Relaxed structures: amorphous Sn60Zn25W15 oxide

A learned potential made each cell by melting and quenching, and DFT then relaxed it at 0 K.

A cell of the glass, with its volume free (O66Sn21W5Zn9), relaxed in r2SCAN+rVV10:
101
Lattice="10.9303 0 0 0 10.9303 0 0 0 10.9303" pbc="T T T"
Sn 2.437 7.587 0.177
Zn 3.202 4.567 0.352
O 8.726 9.27 0.414
Sn 8.504 7.296 0.53
O 1.499 5.773 0.677
O 9.49 5.562 0.837
Sn 10.576 10.006 0.77
O 0.652 0.932 0.97
O 8.005 1.736 0.99
Sn 5.999 2.824 1.221
Zn 5.609 8.061 1.208
O 6.16 10.068 1.207
Zn 2.505 1.583 1.357
Sn 9.197 3.65 1.479
O 3.681 0.162 1.696
O 7.314 4.267 1.811
O 4.558 6.421 1.879
O 10.08 7.727 2.123
O 0.158 4.074 2.247
O 7.338 7.271 2.215
O 1.991 7.804 2.187
Sn 0.532 6.173 2.458
O 9.78 10.498 2.59
O 4.949 3.877 2.653
O 6.201 1.541 2.853
Sn 8.151 0.84 2.953
O 2.417 2.809 2.977
Sn 6.132 5.593 2.978
Sn 5.17 10.638 2.964
O 9.357 2.494 3.142
O 4.776 8.71 3.074
Sn 0.47 2.512 3.498
Sn 3.494 7.317 3.505
O 7.028 10.143 3.639
O 2.107 5.698 3.738
Sn 8.737 7.29 3.76
Sn 3.472 4.192 3.938
O 0.97 0.715 4.011
O 10.17 5.9 3.985
O 4.622 5.798 4.448
O 7.45 5.925 4.428
O 4.212 0.309 4.631
Sn 10.565 10.308 4.598
O 0.804 8.678 4.693
O 8.853 0.572 4.861
O 9.024 8.798 5.021
O 4.168 3.048 5.432
O 0.474 3.244 5.401
O 3.353 8.121 5.436
Zn 10.215 4.812 5.559
Sn 7.513 10.098 5.579
O 6.032 8.676 5.828
O 6.247 0.843 6.073
W 4.283 1.38 6.082
O 8.58 3.907 6.389
Sn 1.344 7.862 6.38
O 10.827 0.106 6.498
O 2.578 1.13 6.525
O 2.444 6.02 6.596
O 10.737 6.435 6.559
Sn 0.736 1.884 6.913
W 4.551 8.547 6.861
O 4.636 10.254 7.392
O 8.028 10.37 7.489
O 8.184 7.372 7.654
O 2.598 8.628 7.748
O 10.775 8.643 7.756
O 4.847 1.888 7.876
O 1.92 3.541 7.9
Sn 6.515 0.694 8.088
W 8.568 3.703 8.126
W 9.791 7.065 8.134
O 5.115 7.381 8.08
Zn 9.881 10.465 8.135
O 10.248 2.647 8.161
O 4.363 4.724 8.177
W 2.575 5.193 8.165
O 1.09 0.845 8.641
O 9.706 5.156 8.606
O 7.739 2.145 8.674
O 7.158 4.726 8.701
Zn 1.986 10.029 8.922
O 1.157 6.076 8.971
Zn 3.676 2.15 9.462
Sn 5.567 5.75 9.502
O 6.346 10.485 9.637
O 3.253 0.245 9.71
O 3.436 6.139 9.892
O 9.855 7.361 9.939
O 9.832 0.216 10.034
Sn 0.263 1.836 10.114
Zn 10.903 5.214 10.348
O 10.049 3.363 10.61
O 6.675 7.008 10.602
O 1.123 9.073 10.637
O 2.256 2.875 10.69
O 5.14 1.691 10.821
O 5.128 4.316 10.908
O 4.101 8.611 10.878
Sn 4.678 10.577 10.861
Zn 7.785 10.908 10.866

A cell of the glass, with its volume free (O66Sn21W5Zn9), relaxed in r2SCAN+rVV10:
101
Lattice="10.8348 0 0 0 10.8348 0 0 0 10.8348" pbc="T T T"
O 9.922 2.618 0.156
O 2.279 3.229 0.202
O 4.799 10.545 0.314
W 0.743 10.104 0.635
O 1.599 0.777 0.696
O 10.454 8.371 0.73
Sn 2.701 7.116 0.858
O 9.915 0.11 1.004
Zn 8.437 9.527 1.027
O 2.372 9.158 1.125
O 9.71 6.055 1.164
O 7.182 7.061 1.204
O 7.458 1.185 1.485
O 3.134 5.29 1.575
O 4.954 3.362 1.662
Zn 2.204 2.217 1.844
Sn 9.362 1.907 1.927
Sn 8.003 5.229 1.865
O 4.282 7.825 2.06
Sn 4.213 9.889 2.118
O 3.644 0.915 2.406
Zn 6.444 2.434 2.467
O 6.225 9.521 2.583
O 8.257 3.453 2.671
O 1.396 7.11 2.667
Sn 10.227 7.524 2.661
Sn 6.148 7.516 2.839
O 8.674 8.8 2.801
O 0.388 1.999 2.919
O 6.098 5.467 2.924
O 0.541 9.971 2.857
Sn 4.231 4.574 3.094
O 8.808 6.237 3.516
O 9.142 0.765 3.625
O 2.915 3.032 3.616
Zn 7.723 10.217 3.797
W 0.162 0.329 4.147
O 5.615 2.224 4.218
O 4.149 10.075 4.23
Sn 3.714 1.268 4.378
O 0.439 4.998 4.409
Zn 1.199 3.273 4.524
O 3.54 5.568 4.588
Sn 1.86 6.636 4.624
O 1.849 0.643 4.8
O 6.036 7.53 4.847
O 10.819 7.531 4.891
Sn 9.542 5.525 5.264
O 10.264 10.108 5.371
O 6.623 10.412 5.449
O 10.789 2.037 5.512
O 7.614 4.863 5.6
O 3.134 7.941 5.563
Sn 4.992 9.062 5.737
Sn 6.408 1.516 5.909
O 8.339 1.776 6.062
O 4.387 1.169 6.325
O 2.42 3.447 6.254
Sn 6.925 6.463 6.481
O 8.894 7.012 6.498
O 1.474 6.142 6.7
Sn 10.25 8.538 6.738
O 9.945 4.157 6.848
W 9.771 2.389 6.979
O 1.259 9.235 7.147
O 6.402 8.219 7.225
O 6.086 2.818 7.412
W 2.465 4.658 7.537
O 4.017 9.289 7.464
Sn 2.619 7.784 7.572
O 8.988 9.79 7.622
O 3.714 6.055 7.785
Zn 1.401 0.051 8.161
O 10.813 1.413 8.173
Sn 4.527 1.783 8.312
O 6.717 5.538 8.33
O 10.72 7.523 8.534
O 5.864 0.12 8.638
O 8.588 2.464 8.619
O 3.722 3.633 8.666
O 1.181 4.286 8.668
Sn 7.453 9.269 8.687
O 3.103 0.549 8.956
Sn 7.105 3.667 9.026
Sn 4.299 9.696 9.427
O 9.761 5.147 9.579
O 2.974 8.167 9.626
O 8.371 7.536 9.722
O 0.523 10.018 9.717
Zn 9.509 1.011 9.824
O 5.925 8.47 9.809
O 5.608 2.576 10.002
W 10.227 6.746 10.094
Sn 6.516 6.584 10.15
O 8.044 10.467 10.191
Zn 0.515 3.684 10.373
O 4.649 5.927 10.483
O 1.159 6.37 10.62
Zn 6.417 0.751 10.753
Sn 4.053 4.048 10.801
O 7.25 4.712 10.785

A cell of the glass, with its volume free (O66Sn20W6Zn8), relaxed in r2SCAN+rVV10:
100
Lattice="10.9109 0 0 0 10.9109 0 0 0 10.9109" pbc="T T T"
Sn 5.508 3.194 0.129
Sn 0.468 5.196 0.111
O 10.789 7.13 0.238
O 2.778 8.326 0.197
O 8.202 1.442 0.78
O 8.125 9.366 0.825
O 5.647 1.086 0.979
O 6.609 4.507 1.162
O 3.95 2.938 1.33
O 2.295 5.543 1.3
O 7.98 6.805 1.518
O 4.754 7 1.459
Zn 8.751 4.87 1.601
O 3.172 10.626 1.693
Zn 1.445 0.788 1.851
O 10.733 5.193 2.102
Sn 3.663 8.711 2.063
O 10.479 0.472 2.227
O 9.37 3.078 2.194
O 5.566 9.527 2.256
W 9.02 1.389 2.529
Sn 6.222 5.957 2.517
Sn 3.025 4.082 2.581
Zn 7.464 8.773 2.628
O 1.657 8.177 2.744
O 7.691 0.089 2.874
Sn 5.726 0.445 3.041
O 1.876 2.449 2.966
Sn 0.939 6.397 3.109
O 4.676 4.948 3.454
O 6.39 2.369 3.555
O 7.682 4.77 3.567
O 1.478 0.111 3.932
O 4.036 0.935 3.892
O 6.439 7.461 3.882
O 8.993 8.972 4.013
O 2.203 5.23 4.096
O 3.698 8.813 4.101
O 8.81 1.916 4.45
Zn 1.818 9.204 4.406
W 2.465 1.482 4.598
W 7.327 3.394 4.719
O 10.647 6.927 4.655
O 6.243 10.279 4.977
O 3.284 3.079 5.104
Sn 5.273 8.434 5.266
O 0.644 2.239 5.368
W 9.771 8.344 5.431
Sn 4.05 4.819 5.483
O 6.08 4.377 5.6
O 8.93 3.976 5.816
O 0.425 9.228 5.752
O 4.359 6.701 5.938
O 2.828 0.626 6.254
O 6.857 2.155 6.309
W 10.058 2.599 6.269
O 8.663 7.088 6.361
Sn 7.295 0.191 6.533
O 3.828 8.963 6.832
O 8.842 9.642 6.763
O 9.167 1.165 6.972
O 2.675 5.209 7.088
O 6.382 8.33 7.075
Zn 1.967 10.008 7.4
O 4.514 3.377 7.512
Sn 2.994 7.154 7.494
O 5.558 0.118 7.552
Sn 4.003 1.402 7.764
O 10.654 3.216 7.799
Zn 6.44 3.493 7.833
O 6.75 5.471 7.907
W 7.639 6.974 7.93
O 0.577 0.233 8.062
O 2.24 2.406 8.084
O 1.474 8.231 8.093
Sn 5.123 9.23 8.516
Sn 9.641 10.618 8.555
Sn 2.916 4.137 8.832
O 3.376 10.585 8.855
O 7.686 10.827 8.946
O 9.038 6.604 9.002
O 4.344 7.376 8.993
Sn 0.825 1.817 9.365
O 7.092 8.033 9.411
O 6.909 2.919 9.618
O 2.025 5.95 9.558
O 10.087 9.117 9.741
O 9.873 1.391 9.757
O 4.328 1.976 9.757
Zn 1.005 8.304 10.008
O 4.399 4.755 10.084
O 1.404 3.57 10.241
Zn 8.724 2.86 10.266
O 5.343 9.947 10.375
O 9.542 4.507 10.695
Sn 3.736 0.358 10.808
O 1.747 0.838 10.831
Sn 3.612 6.521 10.761
Sn 8.854 7.764 10.757
Sn 7.106 10.846 10.892

A cell of the glass, with its volume free (O66Sn21W5Zn9), relaxed in r2SCAN+rVV10:
101
Lattice="11.1359 0 0 0 11.1359 0 0 0 11.1359" pbc="T T T"
O 10.6 1.974 0.081
O 9.399 4.573 0.065
O 1.035 5.13 0.132
O 2.176 1.632 0.274
O 2.185 9.848 0.355
Sn 0.644 0.248 0.485
O 4.919 8.677 0.452
O 10.385 9.953 0.452
Zn 4.566 6.767 0.601
O 7.482 2.874 0.745
Sn 7.471 5.138 0.684
Sn 9.559 8.082 0.805
Sn 5.9 1.689 0.853
O 7.976 6.965 1.135
O 5.564 5.332 1.311
O 4.465 0.362 1.391
Sn 9.421 2.977 1.433
O 6.929 9.952 1.469
Sn 1.39 5.933 1.862
O 11.048 7.235 1.905
Sn 2.98 1.644 2.104
O 4.762 2.766 2.115
O 3.32 6.302 2.116
O 9.402 0.979 2.225
Zn 5.076 9.792 2.168
O 2.343 3.676 2.321
O 1.116 0.569 2.451
O 8.397 4.499 2.477
O 10.851 3.156 2.839
Sn 4.369 4.619 2.785
O 9.227 8.747 2.759
Sn 8.361 10.469 2.761
O 6.898 0.406 3.534
Sn 10.748 1.334 3.746
O 0.83 5.66 3.716
Zn 10.228 6.997 3.691
O 4.206 9.971 3.88
O 3.373 1.39 4.037
O 5.927 4.569 4.138
Sn 1.396 3.852 4.279
Sn 7.967 4.459 4.426
O 8.645 2.548 4.567
O 3.403 4.296 4.565
O 9.708 10.863 4.554
O 6.052 7.538 4.832
O 0.979 2.022 4.941
W 4.285 0.181 5.044
O 9.269 5.856 4.959
O 10.856 8.203 5.179
Sn 7.313 1.216 5.295
O 5.431 1.991 5.363
O 5.879 10.781 5.843
Sn 4.943 3.905 5.911
W 10.048 9.542 5.975
O 0.692 4.5 6.096
O 8.356 9.052 6.144
O 7.155 4.264 6.311
O 3.143 10.998 6.402
O 4.499 5.798 6.543
W 5.562 7.246 6.462
Zn 10.313 5.622 6.571
O 0.348 10.558 6.577
O 8.338 0.74 6.857
O 3.324 3.1 7.003
O 4.572 8.577 7.094
O 6.983 6.895 7.583
O 0.628 1.995 7.652
Zn 5.163 10.329 7.695
Sn 1.626 0.23 7.822
Sn 1.561 3.936 7.764
O 10.135 8.822 7.895
O 5.49 3.765 8.041
O 5.494 1.193 8.116
O 9.311 5.488 8.242
Zn 8.136 8.375 8.182
Sn 7.468 4.622 8.29
O 0.821 5.975 8.271
Zn 0.636 7.864 8.525
Sn 7.419 0.893 8.634
O 6.908 9.936 8.58
O 2.046 9.263 8.713
O 3.1 1.107 8.817
W 4.261 2.542 8.804
O 8.348 2.788 8.79
Sn 10.31 1.957 9.148
O 0.168 3.694 9.317
O 9.161 0.38 9.363
O 2.843 3.779 9.353
O 0.518 0.17 9.545
Zn 10.03 9.848 9.625
O 4.538 10.005 9.586
Sn 10.629 5.511 9.872
O 6.805 5.357 9.965
W 3.133 9.052 10.208
O 10.688 7.457 10.279
O 8.332 8.731 10.286
O 3.148 7.278 10.384
O 4.914 2.628 10.464
O 6.703 0.516 10.576
Sn 6.547 9.617 10.632
Zn 1.647 3.373 10.914

A cell of the glass, with its volume free (O65Sn21W5Zn8), relaxed in r2SCAN+rVV10:
99
Lattice="10.9178 0 0 0 10.9178 0 0 0 10.9178" pbc="T T T"
Sn 0.681 6.016 0.223
O 7.413 7.424 0.458
O 4.521 8.14 0.499
Sn 10.739 9.572 0.601
O 4.248 3.002 0.853
Sn 7.867 5.483 0.851
O 0.27 7.707 1.233
O 9.602 0.671 1.253
O 5.923 5.089 1.26
O 0.683 2.447 1.463
Sn 2.414 3.695 1.601
Zn 7.765 10.718 1.588
O 4.117 10.816 1.578
O 9.059 9.171 1.732
O 8.382 3.704 1.771
W 4.658 9.15 1.983
O 1.035 10.346 1.992
O 6.78 1.405 2.052
O 0.766 5.019 2.173
Sn 4.841 1.681 2.338
O 9.097 6.116 2.385
O 6.319 9.445 2.462
O 3.313 5.275 2.616
O 2.924 2.192 2.819
Sn 0.154 0.952 2.877
Sn 9.879 7.842 2.924
Sn 9.904 4.366 2.996
Sn 5.226 5.319 3.188
O 3.746 8.356 3.318
O 6.445 6.858 3.365
O 9.78 2.406 3.5
Sn 7.63 2.6 3.507
O 5.656 3.351 3.554
O 0.638 7.731 3.915
Zn 1.742 5.691 3.999
O 9.827 10.615 3.967
O 4.586 0.848 4.283
O 8.231 4.354 4.423
O 7.561 0.919 4.638
O 1.118 1.415 4.662
O 8.978 7.427 4.688
Sn 3.002 1.983 4.823
O 10.795 4.766 4.811
O 2.588 4.02 4.91
Sn 7.046 7.76 5.079
O 4.719 6.033 5.16
Sn 3.828 7.934 5.413
O 5.503 8.968 5.374
Zn 5.906 0.089 5.597
Zn 0.178 2.929 5.589
O 2.223 6.767 5.6
W 9.072 10.896 5.604
O 2.62 9.527 5.801
O 7.8 9.623 5.804
Sn 9.128 5.507 5.923
Sn 0.681 8.17 5.853
O 9.567 1.783 6.058
O 10.497 9.804 6.183
Sn 3.791 4.715 6.403
O 3.825 2.589 6.502
O 7.392 6.403 6.516
O 10.496 6.712 6.836
O 6.727 1.594 6.994
O 1.193 3.131 7.258
O 4.462 0.177 7.385
O 8.895 4.095 7.396
O 5.482 4.309 7.427
O 3.91 8.067 7.555
W 2.963 10.032 7.681
O 9.011 0.117 7.751
O 1.694 0.312 7.772
Sn 8.479 2.078 7.793
O 1.227 8.641 7.779
O 2.624 5.361 7.892
Sn 5.119 2.224 7.955
Zn 6.466 5.913 8.206
Zn 1.067 6.676 8.162
Zn 10.756 10.125 8.232
O 6.886 7.997 8.686
W 1.816 3.745 8.798
O 3.616 3.254 9.097
O 0.415 4.991 9.11
Zn 9.266 4.588 9.225
O 3.243 9.572 9.438
O 6.11 2.459 9.64
O 9.231 2.577 9.587
O 4.865 5.973 9.561
Sn 3.722 7.578 9.558
O 1.202 2.388 9.815
O 9.589 8.66 9.841
O 7.27 4.941 9.863
O 1.806 7.232 9.994
O 0.196 10.813 10.039
W 7.777 8.597 10.085
Sn 5.299 4.146 10.393
O 7.177 10.175 10.631
Sn 10.548 1.695 10.76
O 2.2 4.683 10.816
O 9.682 5.538 10.836

A cell of the glass, with its volume free (O66Sn21W5Zn9), relaxed in r2SCAN+rVV10:
101
Lattice="10.8187 0 0 0 10.8187 0 0 0 10.8187" pbc="T T T"
Zn 0.624 6.519 0.066
O 4.272 8.122 0.186
O 1.089 1.656 0.451
O 0.97 8.455 0.669
O 4.261 1.952 0.945
Sn 8.015 7.334 0.963
Sn 7.255 10.421 0.961
O 9.283 3.003 1.096
Sn 0.346 3.564 1.108
O 2.352 3.985 1.23
O 6.828 3.437 1.284
Sn 2.816 0.86 1.642
O 0.032 5.51 1.735
O 6.563 8.582 1.767
O 5.14 6.334 1.853
W 4.511 8.326 1.98
O 9.044 10.547 2.022
Sn 3.94 4.762 2.062
Sn 10.757 9.473 2.054
O 4.118 10.069 2.067
O 9.542 7.833 2.206
O 7.88 5.966 2.449
O 2.877 7.765 2.596
O 1.311 0.095 2.676
O 6.486 0.361 2.766
O 0.749 3.033 3.006
Sn 7.138 4.2 3.117
O 5.12 3.592 3.166
Sn 9.756 6.082 3.297
Zn 8.206 0.724 3.594
O 3.243 1.403 3.605
O 9.118 4.147 3.686
O 3.386 5.472 3.926
O 5.07 8.126 3.904
O 0.194 9.395 4.079
Zn 6.224 9.611 4.118
O 9.797 1.476 4.199
Sn 5.117 1.803 4.208
O 7.141 2.421 4.321
W 10.603 3.041 4.523
Sn 3.214 7.438 4.6
Sn 1.69 0.253 4.773
O 6.738 5.032 4.938
O 0.176 4.987 4.983
O 9.493 7.138 5.001
Zn 4.734 4.917 5.23
O 1.341 7.233 5.235
O 7.938 9.975 5.202
O 5.539 0.219 5.325
O 2.859 9.386 5.302
Sn 9.732 9.142 5.543
O 1.06 2.4 5.604
O 5.045 3.057 5.955
O 10.767 0.026 6.176
O 3.023 0.93 6.171
O 9.341 3.11 6.209
Sn 7.257 3.477 6.167
O 4.187 6.627 6.23
W 0.142 6.316 6.321
O 5.526 9.09 6.977
Sn 6.682 10.708 6.994
Sn 3.634 10.025 7.106
Sn 9.603 1.342 7.189
O 7.541 1.69 7.179
Zn 3.447 2.513 7.197
O 10.448 8.149 7.183
O 9.661 5.495 7.295
Zn 6.097 7.313 7.343
O 1.429 5.869 7.472
O 6.94 4.773 7.666
O 8.614 10.322 7.813
O 4.921 0.602 8.025
O 7.884 7.556 8.032
O 3.544 4.362 8.081
Sn 3.253 6.514 8.067
O 1.964 10.761 8.183
O 3.006 8.495 8.298
O 10.814 1.855 8.664
O 5.138 6.424 8.733
Sn 8.393 5.732 8.809
Zn 5.435 4.344 8.867
Sn 9.34 8.74 8.929
O 2.884 2.175 9.251
O 8.678 3.801 9.433
W 1.142 0.679 9.561
O 6.174 2.684 9.655
O 10.718 10.178 9.724
O 2.419 6.319 9.948
O 9.752 6.94 9.894
Sn 4.714 1.238 9.969
Sn 2.617 4.168 9.96
O 0.621 4.323 10.097
Zn 2.528 8.686 10.27
O 7.248 6.024 10.497
O 5.794 10.507 10.479
O 8.113 1.074 10.557
O 8.251 8.997 10.627
O 2.694 10.689 10.602
W 7.863 2.835 10.721
Zn 5.267 6.391 10.651
O 4.456 4.569 10.771
